Relaxed crystal structures

Pb4HfS6 (R-3c), relaxed in r2SCAN+rVV10:
{"group": "R-3c", "cell": {"a": 11.526, "c": 14.114}, "sites": [["Hf", "6b", 0, 0, 0], ["Pb", "6a", 0, 0, 0.25], ["Pb", "18e", 0.3651, 0, 0.25], ["S", "36f", 0.1963, 0.0357, 0.1036]]}

Pt4SnS6 (R-3m), relaxed in r2SCAN+rVV10:
{"group": "R-3m", "cell": {"a": 7.114, "c": 18.082}, "sites": [["Pt", "3a", 0, 0, 0], ["Pt", "9e", 0.5, 0, 0], ["Sn", "3b", 0, 0, 0.5], ["S", "18h", 0.1591, 0.8409, 0.6026]]}

HfGe4S6 (R3c), relaxed in r2SCAN+rVV10:
{"group": "R3c", "cell": {"a": 11.44, "c": 12.865}, "sites": [["Hf", "6a", 0, 0, 0], ["Ge", "6a", 0, 0, 0.2628], ["Ge", "18b", 0.337, 0.9672, 0.255], ["S", "18b", 0.1861, 0.0466, 0.1537], ["S", "18b", 0.7949, 0.9829, 0.9312]]}

HfGe4S6 (P-1), relaxed in r2SCAN+rVV10:
{"group": "P-1", "cell": {"a": 7.171, "b": 6.567, "c": 6.614, "alpha": 82.95, "beta": 104.88, "gamma": 122.77}, "sites": [["Hf", "1a", 0, 0, 0], ["Ge", "2i", 0.8466, 0.6914, 0.5151], ["Ge", "2i", 0.709, 0.362, 1.0029], ["S", "2i", 0.3596, 0.3464, 0.2167], ["S", "2i", 0.9283, 0.3143, 0.7933], ["S", "2i", 0.7989, -0.0108, 0.2765]]}

Pt4HfS6 (C2/m), relaxed in r2SCAN+D4:
{"group": "C2/m", "cell": {"a": 12.385, "b": 6.657, "c": 6.406, "beta": 108.02}, "sites": [["Hf", "2a", 0, 0, 0], ["Pt", "2b", 0, 0.5, 0], ["Pt", "2d", 0, 0.5, 0.5], ["Pt", "4e", 0.25, 0.25, 0], ["S", "4i", 0.2057, 0, 0.2245], ["S", "8j", 0.4372, 0.2292, 0.2168]]}

Sb4SeS6 (P2), relaxed in r2SCAN+rVV10:
{"group": "P2", "cell": {"a": 13.924, "b": 4.183, "c": 5.963, "beta": 121.75}, "sites": [["Se", "1a", 0, 0.494, 0], ["Sb", "2e", 0.1709, 0.9011, 0.1802], ["Sb", "2e", 0.3074, 0.3962, 0.8863], ["S", "2e", 0.3266, 0.4972, 0.3129], ["S", "2e", 0.15, -0.004, 0.7501], ["S", "2e", 0.4702, 0.0014, 0.127]]}

ThGe4S6 (P-1), relaxed in r2SCAN+rVV10:
{"group": "P-1", "cell": {"a": 7.084, "b": 6.962, "c": 7.001, "alpha": 80.52, "beta": 104.39, "gamma": 123.8}, "sites": [["Th", "1a", 0, 0, 0], ["Ge", "2i", 0.8508, 0.6997, 0.5254], ["Ge", "2i", 0.7021, 0.3594, -0.0042], ["S", "2i", 0.374, 0.3681, 0.2209], ["S", "2i", 0.9478, 0.3513, 0.7972], ["S", "2i", 0.7917, 0.987, 0.3009]]}

TiSn4S6 (Cc), relaxed in r2SCAN+rVV10:
{"group": "Cc", "cell": {"a": 15.956, "b": 6.941, "c": 11.353, "beta": 109.13}, "sites": [["Sn", "4a", 0, 0.0722, 0], ["Sn", "4a", 0.0743, 0.4095, 0.3768], ["Sn", "4a", 0.2773, 0.3001, 0.6888], ["Sn", "4a", 0.3915, 0.0668, 0.0671], ["Ti", "4a", 0.2695, 0.2656, 0.3173], ["S", "4a", 0.0447, 0.2827, 0.5782], ["S", "4a", 0.2128, 0.3544, 0.1185], ["S", "4a", 0.1809, 0.8872, 0.9059], ["S", "4a", 0.3304, 0.5474, 0.414], ["S", "4a", 0.4511, 0.2917, 0.6859], ["S", "4a", 0.3899, 0.0772, 0.3504]]}
